Relaxed structures from a DFT study of interstitial H near the interface of Si3N4 on Si(001)

They can include metastable forms and reference structures, such as a clean host or a free molecule. Learned potentials proposed many of the starting structures, and made any amorphous part.

A periodic cell (H19N72Si163, net moment 1 μB), relaxed in HSE06:
254
Lattice="11.5491 0 0 0 11.5491 0 0.5542 0.4135 28.1478" pbc="T T T"
N 6.865 3.531 0.04
Si 6.554 8.943 0.027
N 11.409 5.008 0.108
N 6.545 10.63 0.119
H 0.09 5.981 0.259
N 4.04 3.942 0.465
N 4.151 0.22 0.57
Si 9.704 0.452 0.799
Si 9.922 4.55 0.978
Si 9.712 8.473 0.96
Si 2.487 3.462 1.141
Si 5.638 3.801 1.215
Si 2.544 11.52 1.233
Si 2.817 7.723 1.344
Si 5.636 11.407 1.408
Si 5.209 7.833 1.552
Si 9.957 2.364 2.216
Si 2.125 5.658 2.343
Si 9.768 6.389 2.368
Si 5.88 5.808 2.51
Si 9.627 10.204 2.481
Si 5.978 1.913 2.575
Si 2.164 9.641 2.581
Si 2.265 1.807 2.701
Si 5.708 9.678 2.932
Si 8.023 2.164 3.719
Si 0.184 6.053 3.694
Si 0.197 2.152 3.781
Si 7.869 6.051 3.766
Si 0.096 9.885 3.764
Si 3.961 5.775 3.889
Si 7.819 9.851 3.951
Si 4.135 1.925 4.062
Si 3.834 9.737 4.227
Si 0.179 4.11 5.106
Si 7.926 4.081 5.114
Si 0.165 7.924 5.133
Si 0.158 0.23 5.185
Si 7.873 0.277 5.217
Si 7.839 7.885 5.234
Si 4.047 3.928 5.298
Si 3.938 7.703 5.324
Si 3.986 0.117 5.51
Si 9.825 4.062 6.514
Si 9.802 7.852 6.53
Si 9.796 0.199 6.575
Si 2.063 4.032 6.554
Si 6.019 4.033 6.56
Si 5.92 7.841 6.601
Si 2.004 7.85 6.622
Si 1.985 0.2 6.705
Si 6 0.186 6.689
Si 9.809 2.156 7.915
Si 9.809 5.954 7.934
Si 9.77 9.779 7.888
Si 2.039 2.163 7.985
Si 5.977 2.15 7.981
Si 2.058 5.927 7.956
Si 5.968 5.933 7.959
Si 2.032 9.762 7.998
Si 5.95 9.756 7.979
Si 4.009 2.157 9.296
Si 7.909 2.152 9.318
Si 11.689 2.174 9.345
Si 7.887 5.949 9.313
Si 11.716 5.919 9.327
Si 4.011 5.957 9.286
Si 7.881 9.74 9.322
Si 3.997 9.774 9.314
Si 11.581 9.753 9.436
H 10.266 9.593 10.403
Si 4.027 0.188 10.597
Si 7.908 0.181 10.596
Si 11.737 0.227 10.642
Si 4.001 4.072 10.683
Si 7.883 4.068 10.717
Si 4.03 7.843 10.702
Si 7.894 7.822 10.735
Si 11.714 4.068 10.754
Si 0.216 7.758 10.782
Si 5.965 0.221 11.918
Si 2.123 0.214 11.965
Si 5.918 4.086 12.045
Si 9.813 11.684 11.967
Si 2.115 4.082 12.101
Si 9.794 4.075 12.102
Si 2.153 7.819 12.142
Si 5.938 7.829 12.099
Si 9.815 7.767 12.118
Si 5.886 2.124 13.312
Si 9.802 2.063 13.275
Si 9.81 9.759 13.345
Si 2.079 9.858 13.331
Si 5.987 9.871 13.277
Si 2.151 2.108 13.362
Si 2.15 5.923 13.618
Si 5.889 5.913 13.563
Si 9.8 5.914 13.611
Si 7.853 2.025 14.536
Si 11.728 2.027 14.595
Si 4.054 10.021 14.571
Si 7.875 9.74 14.675
Si 11.713 9.78 14.715
Si 4.032 2.192 14.794
Si 7.812 5.843 14.934
Si 11.766 5.923 14.996
Si 4.036 5.918 15.124
Si 7.856 11.722 15.924
Si 4.123 8.22 15.974
Si 11.649 11.728 16.019
Si 4.021 0.278 16.129
Si 7.866 3.739 16.088
Si 11.724 3.789 16.103
Si 7.778 7.873 16.149
Si 11.845 7.982 16.248
Si 4.005 3.8 16.578
H 9.623 9.809 17.128
Si 9.692 0.679 17.281
Si 9.802 3.15 17.286
Si 9.749 8.318 17.307
Si 2.361 8.684 17.397
Si 6.037 11.701 17.391
Si 1.997 11.789 17.4
Si 5.909 8.533 17.465
Si 6.176 3.21 17.653
Si 1.815 3.306 17.736
N 6.085 10.133 18.177
N 2.114 10.248 18.256
N 6.285 1.549 18.461
N 1.635 1.641 18.479
N 2.774 7.435 18.546
N 5.652 7.378 18.738
H 6.377 6.671 18.804
N 9.812 3.992 18.874
N 6.656 4.332 18.947
N 1.345 4.522 18.943
H 11.591 7.192 18.886
H 6.819 10.095 18.892
N 4.024 5.099 19.435
Si 4.179 6.833 19.409
N 11.144 9.885 19.436
Si 9.944 11.15 19.394
Si 1.361 7.335 19.535
Si 9.835 8.713 19.617
Si 8.234 4.065 19.672
Si 11.338 4.243 19.758
Si 1.255 10.15 19.788
Si 0.795 1.365 20.044
N 8.768 10.074 20.121
N 10.686 0.866 20.215
Si 6.423 1.695 20.219
Si 5.377 4.302 20.19
Si 2.478 4.897 20.262
H 10.067 1.645 20.407
N 1.641 8.732 20.546
N 7.832 2.625 20.616
N 5.113 2.708 20.705
N 0.513 2.922 20.656
N 1.748 6.333 20.814
N 1.606 11.535 20.803
H 4.009 10.248 20.884
N 9.309 7.763 20.989
H 6.144 8.676 21.04
N 8.402 5.05 21.084
N 4.158 7.17 21.183
N 10.957 5.061 21.268
N 6.001 0.571 21.508
Si 2.581 7.722 21.529
H 6.529 5.788 21.603
Si 8.365 9.22 21.598
N 5.787 5.105 21.663
Si 9.605 6.15 21.685
N 6.639 9.235 21.73
N 3.099 4.377 21.809
N 4.002 10.406 21.891
Si 11.255 3.483 22.041
Si 8.313 3.591 21.992
Si 4.893 1.796 22.159
Si 4.289 5.702 22.207
Si 2.662 11.479 22.228
Si 5.714 10.582 22.292
N 3.179 1.579 22.36
N 9.792 2.77 22.375
H 11.601 8.739 22.476
Si 2.511 3.11 22.831
H 11.022 11.577 22.807
N 11.312 7.956 23.048
N 2.414 8.08 23.114
N 0.829 3.047 23.214
N 8.979 9.542 23.228
N 9.286 6.42 23.417
N 8.008 3.807 23.702
N 5.445 2.029 23.818
Si 9.822 8.084 23.825
N 2.096 10.846 23.799
N 10.892 11.532 23.815
N 8.229 0.945 23.866
Si 9.117 2.412 23.9
N 4.224 5.944 23.913
Si 1.111 7.428 23.936
N 6.064 10.82 24.003
N 1.369 5.788 24.103
H 4.427 7.928 24.248
Si 9.232 11.08 24.182
Si 2.666 9.256 24.309
Si 6.593 0.879 24.446
N 3.085 3.523 24.373
H 0.612 5.274 24.54
Si 8.397 5.323 24.478
Si 2.836 5.197 24.747
N 4.298 8.832 24.691
Si 11.996 2.75 24.837
Si 0.801 11.547 24.771
N 7.045 6.288 24.892
Si 5.494 5.635 25.017
N 10.29 2.522 25.065
Si 4.468 2.787 25.068
N 1.403 8.445 25.319
Si 5.562 9.77 25.285
N 1.299 1.488 25.532
N 10.099 8.402 25.548
N 5.232 4.135 25.789
N 11.953 4.087 25.904
N 8.805 10.833 25.855
N 9.118 4.885 26.013
N 11.89 10.722 26.143
N 6.577 1.003 26.189
N 3.928 1.721 26.312
Si 10.312 3.725 26.25
N 6.983 8.833 26.28
Si 11.66 9.047 26.252
Si 6.77 7.067 26.443
Si 8.819 9.222 26.351
N 2.817 5.333 26.488
N 4.758 10.571 26.525
N 5.194 6.512 26.564
Si 2.311 1.713 26.939
Si 5.041 0.625 27
H 4.036 10.034 26.983
Si 7.998 11.931 27.033
Si 4.442 5.057 27.068
Si 1.423 4.568 27.163
H 10.259 3.245 27.633
Si 8.583 5.081 27.68
N 7.787 6.58 27.694
Si 11.992 11.079 27.821
N 9.027 1.319 27.904
N 2.069 3.177 27.938
N 11.594 9.258 28.018
N 2.031 11.884 27.996
H 7.756 2.977 28.132
H 8.382 7.312 28.069
H 2.989 8.322 28.063
N 8.837 8.995 28.058

A periodic cell (H37N144Si326, charge +1), relaxed in HSE06:
507
Lattice="11.5491 11.5491 0 -11.5491 11.5491 0 0.5542 0.4135 28.1478" pbc="T T T"
Si -4.992 8.943 0.026
Si 6.557 8.943 0.025
N -4.678 15.081 0.035
N 6.87 15.082 0.037
N -0.132 5.01 0.113
N -4.999 10.63 0.122
N 6.551 10.63 0.121
N -0.131 16.556 0.115
H 0.087 17.535 0.247
H 0.092 5.986 0.252
N -7.503 15.495 0.469
N 4.044 15.496 0.469
N -7.394 11.771 0.575
N 4.155 11.769 0.574
Si -1.839 12.003 0.801
Si 9.71 12.005 0.797
Si -1.622 4.553 0.977
Si -1.834 8.475 0.962
Si -1.622 16.098 0.979
Si -1.834 20.023 0.96
Si 2.492 3.465 1.143
Si 2.491 15.01 1.144
Si -9.001 11.521 1.235
Si 2.548 11.519 1.236
Si -5.901 15.352 1.212
Si 5.645 15.353 1.212
Si 2.821 7.724 1.348
Si 2.82 19.271 1.346
Si -5.906 11.409 1.409
Si 5.643 11.409 1.408
Si -6.335 7.835 1.553
Si 5.215 7.834 1.552
Si -1.585 2.37 2.212
Si -1.583 13.915 2.218
Si 2.129 5.66 2.347
Si 2.129 17.206 2.345
Si -1.775 6.392 2.37
Si -1.775 17.939 2.368
Si -5.658 5.809 2.508
Si -1.916 10.206 2.485
Si 9.631 10.207 2.48
Si -5.659 17.358 2.507
Si -9.382 9.64 2.58
Si 2.166 9.64 2.584
Si -5.553 13.465 2.57
Si 5.988 13.466 2.569
Si -9.276 13.357 2.703
Si 2.272 13.354 2.706
Si -5.831 9.679 2.933
Si 5.716 9.679 2.932
Si 0.186 6.06 3.698
Si -3.513 13.71 3.724
Si 8.03 13.722 3.712
Si 0.185 17.601 3.694
Si 0.204 2.159 3.779
Si -3.671 6.058 3.769
Si 0.1 9.886 3.769
Si 0.204 13.699 3.786
Si -3.67 17.601 3.767
Si 0.099 21.436 3.76
Si 3.972 5.776 3.884
Si 3.971 17.318 3.883
Si -3.723 9.853 3.955
Si 7.825 9.854 3.951
Si -7.396 13.488 4.049
Si 4.149 13.478 4.057
Si -7.708 9.738 4.222
Si 3.843 9.739 4.224
Si -3.623 4.086 5.111
Si 0.182 4.116 5.107
Si 0.168 7.929 5.141
Si -3.622 15.63 5.114
Si 0.182 15.66 5.109
Si 0.167 19.477 5.127
Si 0.163 0.233 5.178
Si -3.695 7.891 5.241
Si 7.847 7.888 5.235
Si -3.654 11.822 5.229
Si 0.165 11.776 5.194
Si 7.875 11.835 5.208
Si 3.951 7.702 5.315
Si -7.498 15.482 5.298
Si 4.05 15.477 5.299
Si 3.958 19.247 5.31
Si -7.53 11.68 5.484
Si 4.005 11.673 5.499
Si -1.725 4.073 6.509
Si -1.722 15.606 6.513
Si -1.738 19.402 6.535
Si 2.066 4.045 6.555
Si -5.617 7.839 6.599
Si 5.93 7.839 6.599
Si -1.739 7.865 6.552
Si 2.024 7.853 6.61
Si -1.739 11.732 6.602
Si 9.794 11.767 6.567
Si -5.528 15.582 6.559
Si 2.064 15.578 6.558
Si 6.021 15.582 6.558
Si 2.021 19.385 6.593
Si -5.534 11.737 6.69
Si 6.012 11.738 6.688
Si -9.53 11.784 6.662
Si 2.012 11.755 6.689
Si -1.748 2.171 7.912
Si -1.738 5.958 7.936
Si -9.413 9.775 7.919
Si 9.74 9.792 7.888
Si -1.74 13.702 7.92
Si -1.758 17.499 7.931
Si 2.045 2.173 7.983
Si -5.576 5.932 7.958
Si 2.055 5.941 7.959
Si 5.963 5.932 7.957
Si -5.572 9.754 7.976
Si -1.742 9.772 7.953
Si 2.068 9.771 7.974
Si 5.969 9.755 7.975
Si -5.571 13.7 7.981
Si 2.039 13.706 7.989
Si 5.974 13.7 7.98
Si 2.075 17.481 7.954
Si 0.169 21.614 9.113
Si 0.134 2.224 9.331
Si -3.661 5.951 9.314
Si 0.162 5.958 9.334
Si 4.007 5.96 9.286
Si -3.662 9.739 9.343
Si -7.516 9.778 9.322
Si 4.017 9.775 9.307
Si -7.539 13.713 9.294
Si -3.642 13.699 9.319
Si 0.136 13.69 9.348
Si 4.008 13.703 9.297
Si 7.904 13.709 9.316
Si 0.161 17.425 9.298
Si -3.672 17.489 9.316
Si 4.019 17.498 9.289
Si 7.876 9.745 9.353
Si 0.168 9.751 9.351
H 0.101 20.505 10.284
Si 0.167 0.285 10.638
Si -7.526 11.745 10.595
Si -3.658 11.732 10.604
Si 0.166 11.723 10.632
Si 4.015 11.734 10.596
Si 7.883 11.744 10.602
Si -3.671 4.071 10.718
Si 0.164 4.102 10.749
Si 3.997 4.076 10.684
Si -3.676 7.819 10.743
Si 4.013 7.847 10.701
Si 7.864 7.809 10.739
Si -3.674 15.611 10.721
Si 4.001 15.615 10.687
Si 4.023 19.385 10.7
Si 0.177 7.831 10.751
Si 0.165 15.588 10.761
Si 0.18 19.053 10.967
Si -5.596 11.772 11.926
Si 5.945 11.772 11.925
Si -1.753 11.666 11.969
Si 2.104 11.749 11.959
Si 9.789 11.67 11.961
Si -9.435 11.755 11.955
Si -5.639 15.633 12.049
Si 5.915 15.634 12.049
Si -1.755 4.074 12.093
Si 2.11 4.083 12.098
Si -5.626 7.826 12.108
Si -1.753 7.783 12.111
Si 2.118 7.83 12.124
Si 5.913 7.828 12.106
Si -1.762 15.61 12.101
Si 2.117 15.617 12.106
Si -1.814 19.289 12.182
Si 2.179 19.342 12.192
Si -5.571 9.87 13.279
Si 2.074 9.853 13.334
Si 5.977 9.87 13.278
Si -1.744 13.597 13.272
Si 9.808 13.607 13.267
Si -5.668 13.674 13.317
Si 5.883 13.674 13.317
Si 2.063 21.406 13.336
Si 2.145 2.104 13.355
Si -1.755 9.756 13.359
Si 9.805 9.758 13.36
Si 2.148 13.641 13.36
Si -1.749 5.918 13.598
Si 2.138 5.931 13.606
Si 5.878 5.909 13.567
Si -1.768 17.422 13.644
Si 2.157 17.438 13.648
Si 5.883 17.458 13.569
Si -3.697 13.566 14.531
Si 7.856 13.568 14.528
Si 0.178 2.022 14.594
Si -7.503 10.017 14.57
Si 4.047 10.019 14.573
Si 0.178 13.567 14.596
Si -3.687 9.737 14.683
Si 7.863 9.738 14.678
Si 0.158 9.775 14.716
Si 0.157 21.323 14.726
Si -7.524 13.74 14.793
Si 4.028 13.739 14.796
Si -3.735 5.844 14.927
Si 0.21 5.922 14.989
Si -3.759 17.378 14.952
Si 0.211 17.461 15.009
Si 4.021 5.922 15.118
Si 4.042 17.457 15.143
Si -3.701 11.72 15.927
Si 7.851 11.721 15.924
Si -7.435 8.216 15.974
Si 4.114 8.218 15.974
Si 0.093 11.722 16.022
Si 11.642 11.727 16.022
Si 0.171 3.788 16.098
Si -7.537 11.825 16.126
Si 4.014 11.825 16.129
Si -3.691 15.272 16.092
Si 0.172 15.326 16.107
Si 7.866 15.284 16.081
Si -3.776 7.866 16.151
Si 7.773 7.867 16.152
Si 0.286 7.977 16.247
Si 0.287 19.523 16.256
Si 4.002 15.343 16.587
Si -7.554 15.352 16.577
H -1.932 9.806 17.118
H 9.62 9.805 17.116
Si -1.75 3.149 17.283
Si -1.806 8.317 17.309
Si -1.863 12.224 17.283
Si 9.686 12.228 17.282
Si -1.752 14.692 17.289
Si -1.807 19.866 17.311
Si 2.352 8.679 17.396
Si -5.521 11.699 17.39
Si 6.031 11.7 17.389
Si -9.557 11.786 17.398
Si 1.992 11.785 17.399
Si 2.355 20.229 17.399
Si -5.645 8.527 17.462
Si 5.902 8.528 17.463
Si 1.812 3.306 17.733
Si -5.383 14.754 17.655
Si 6.175 14.756 17.652
Si 1.815 14.851 17.739
N -5.467 10.128 18.17
N 6.084 10.13 18.169
N -9.438 10.245 18.252
N 2.111 10.244 18.253
N 1.63 1.639 18.473
N 2.771 7.43 18.542
N -5.273 13.094 18.461
N 6.287 13.095 18.457
N 1.632 13.186 18.477
N 2.771 18.979 18.543
N -5.902 7.372 18.732
N 5.647 7.374 18.734
H -5.172 6.672 18.806
H 6.379 6.676 18.812
N -1.738 3.989 18.869
N 1.342 4.52 18.939
H 0.04 7.191 18.882
H -4.734 10.091 18.887
H 6.816 10.091 18.887
N -1.739 15.537 18.872
N -4.896 15.876 18.944
N 6.656 15.877 18.942
N 1.342 16.068 18.941
H 0.041 18.739 18.884
N 4.022 5.094 19.43
Si 4.175 6.828 19.407
N -0.407 9.883 19.432
Si -1.607 11.148 19.397
Si 9.943 11.149 19.397
N 4.022 16.643 19.43
Si 4.176 18.377 19.408
N -0.406 21.433 19.431
Si 1.359 7.331 19.535
Si 1.359 18.881 19.537
Si -1.717 8.713 19.618
Si -1.715 20.263 19.62
Si -3.315 4.063 19.671
Si -3.318 15.611 19.671
Si -0.212 4.241 19.757
Si 1.253 10.147 19.788
Si -0.213 15.788 19.759
Si 1.254 21.697 19.789
Si 0.795 1.364 20.044
Si 0.794 12.911 20.046
N -2.782 10.074 20.122
N 8.768 10.074 20.122
N -0.864 12.414 20.214
N 10.686 12.415 20.213
Si -5.128 13.241 20.221
Si 6.424 13.242 20.219
Si -6.175 15.849 20.19
Si 5.376 15.848 20.188
Si 2.476 4.893 20.262
Si 2.476 16.442 20.262
H -1.483 13.19 20.417
H 10.067 13.19 20.418
N 1.64 8.728 20.544
N 1.642 20.278 20.544
N -3.719 14.171 20.615
N 7.832 14.173 20.614
N 0.515 2.921 20.655
N -6.438 14.255 20.705
N 5.112 14.253 20.701
N 0.514 14.469 20.656
N 1.746 6.33 20.813
N -9.941 11.534 20.8
N 1.606 11.533 20.801
N 1.747 17.879 20.814
H -7.538 10.248 20.885
H 4.01 10.247 20.884
N -2.241 7.762 20.988
H -5.408 8.67 21.049
H 6.142 8.67 21.047
N -2.24 19.311 20.988
N -3.147 5.049 21.082
N -3.147 16.597 21.082
N 4.156 7.167 21.179
N 4.157 18.716 21.18
N -0.593 5.059 21.265
N -0.593 16.608 21.266
Si 2.58 7.719 21.528
N -5.548 12.118 21.51
N 6.003 12.118 21.508
Si 2.582 19.268 21.528
H -5.018 5.784 21.598
Si -3.184 9.219 21.601
Si 8.365 9.219 21.601
H -5.019 17.336 21.599
Si -1.944 6.15 21.684
N -4.91 9.234 21.733
N 6.639 9.234 21.732
N -5.762 16.654 21.66
N 5.787 16.652 21.658
Si -1.945 17.698 21.684
N 3.099 4.375 21.808
N 3.1 15.923 21.808
N -7.547 10.404 21.892
N 4.003 10.404 21.891
Si -0.292 3.482 22.041
Si -0.293 15.03 22.042
Si -3.235 15.138 21.992
Si 8.315 15.139 21.991
Si 4.289 5.701 22.207
Si -8.886 11.477 22.229
Si 2.663 11.477 22.229
Si -6.656 13.344 22.161
Si 4.894 13.344 22.158
Si 4.29 17.248 22.207
Si -5.835 10.58 22.295
Si 5.715 10.58 22.294
N -1.756 2.767 22.374
N -8.37 13.127 22.361
N 3.18 13.126 22.36
N -1.756 14.316 22.374
H 0.054 8.741 22.481
H 0.055 20.292 22.483
Si 2.513 3.109 22.832
H -0.524 11.576 22.81
H 11.025 11.577 22.809
Si 2.513 14.657 22.832
N -0.235 7.955 23.048
N -0.235 19.505 23.048
N 2.415 8.079 23.113
N 2.416 19.628 23.114
N 0.831 3.047 23.215
N -2.568 9.542 23.229
N 8.981 9.542 23.229
N 0.831 14.596 23.215
N -2.262 6.419 23.416
N -2.261 17.968 23.415
N -3.538 15.356 23.701
N 8.011 15.357 23.701
Si -1.725 8.084 23.825
N -9.452 10.845 23.799
N 2.098 10.845 23.799
N -0.655 11.532 23.817
N 10.894 11.533 23.817
N -6.102 13.577 23.819
N 5.447 13.577 23.818
Si -1.724 19.633 23.825
N 4.226 5.943 23.913
Si 1.113 7.427 23.937
N -3.318 12.493 23.868
N 8.231 12.494 23.867
Si -2.43 13.96 23.901
Si 9.119 13.961 23.9
N 4.226 17.491 23.912
Si 1.113 18.976 23.937
N -5.484 10.82 24.006
N 6.066 10.82 24.004
N 1.372 5.787 24.104
N 1.372 17.336 24.103
H 4.43 7.928 24.249
Si -2.314 11.08 24.184
Si 9.235 11.08 24.183
Si 2.668 9.255 24.309
H 4.429 19.477 24.252
Si 2.668 20.805 24.309
N 3.087 3.522 24.374
Si -4.953 12.428 24.448
Si 6.595 12.428 24.447
N 3.087 15.071 24.374
Si -3.15 5.324 24.477
H 0.614 5.273 24.541
H 0.614 16.823 24.54
Si -3.149 16.873 24.477
Si 2.839 5.197 24.748
N -7.25 8.833 24.692
N 4.3 8.832 24.691
Si 2.839 16.745 24.748
Si 0.45 2.751 24.839
Si 0.804 11.545 24.772
Si 0.45 14.299 24.839
Si 0.804 23.096 24.772
N -4.502 6.288 24.892
N -4.501 17.837 24.892
Si 5.497 5.635 25.018
Si 5.497 17.184 25.018
N -1.257 2.524 25.066
N -1.257 14.073 25.066
Si -7.079 14.337 25.07
Si 4.47 14.336 25.069
N 1.405 8.444 25.319
Si -5.986 9.77 25.287
Si 5.563 9.77 25.285
N 1.405 19.993 25.319
N 1.301 1.488 25.534
N -1.448 8.402 25.549
N 1.302 13.037 25.534
N -1.447 19.951 25.548
N -6.314 15.685 25.79
N 5.235 15.684 25.79
N 0.407 4.086 25.907
N -2.74 10.833 25.858
N 8.809 10.833 25.857
N 0.408 15.634 25.907
N -2.427 4.889 26.011
N -2.425 16.438 26.011
N 0.345 10.721 26.145
N 0.345 22.27 26.144
Si -1.234 3.728 26.25
N -4.969 12.552 26.192
N 6.58 12.551 26.19
Si -1.234 15.276 26.25
N -4.563 8.834 26.284
N 6.987 8.833 26.282
Si 0.114 9.046 26.253
N -7.617 13.271 26.315
N 3.932 13.27 26.314
Si 0.114 20.596 26.252
Si -4.777 7.067 26.443
Si 6.774 7.067 26.443
Si -2.726 9.222 26.353
Si 8.823 9.222 26.351
N 2.821 5.333 26.49
N -6.787 10.571 26.531
N 4.762 10.57 26.529
N 2.82 16.881 26.489
N 5.197 6.513 26.564
N 5.196 18.062 26.564
Si -9.234 13.264 26.941
Si 2.315 13.262 26.941
H -7.515 10.036 26.982
H 4.036 10.034 26.982
Si -3.547 11.931 27.035
Si 8.002 11.931 27.033
Si -6.505 12.175 27.002
Si 5.044 12.174 27.002
Si 4.446 5.058 27.07
Si 4.445 16.607 27.069
Si 1.428 4.568 27.165
Si 1.428 16.116 27.164
H -1.294 3.249 27.633
H -1.295 14.797 27.633
Si -2.962 5.084 27.678
N -3.76 6.581 27.696
Si -2.96 16.633 27.677
N -3.758 18.13 27.695
Si 0.448 11.078 27.823
Si 0.448 22.628 27.821
N 2.074 3.179 27.942
N -2.518 12.868 27.91
N 9.03 12.869 27.907
N 2.074 14.726 27.942
N 0.049 9.257 28.021
N -9.515 11.886 28
N 2.035 11.884 28
N 0.049 20.806 28.02
H -3.164 7.314 28.068
H 2.994 8.322 28.067
N -2.709 8.995 28.061
N 8.84 8.995 28.06
H -3.787 14.527 28.126
H 7.761 14.528 28.128
H -3.162 18.863 28.067
H 2.992 19.87 28.066
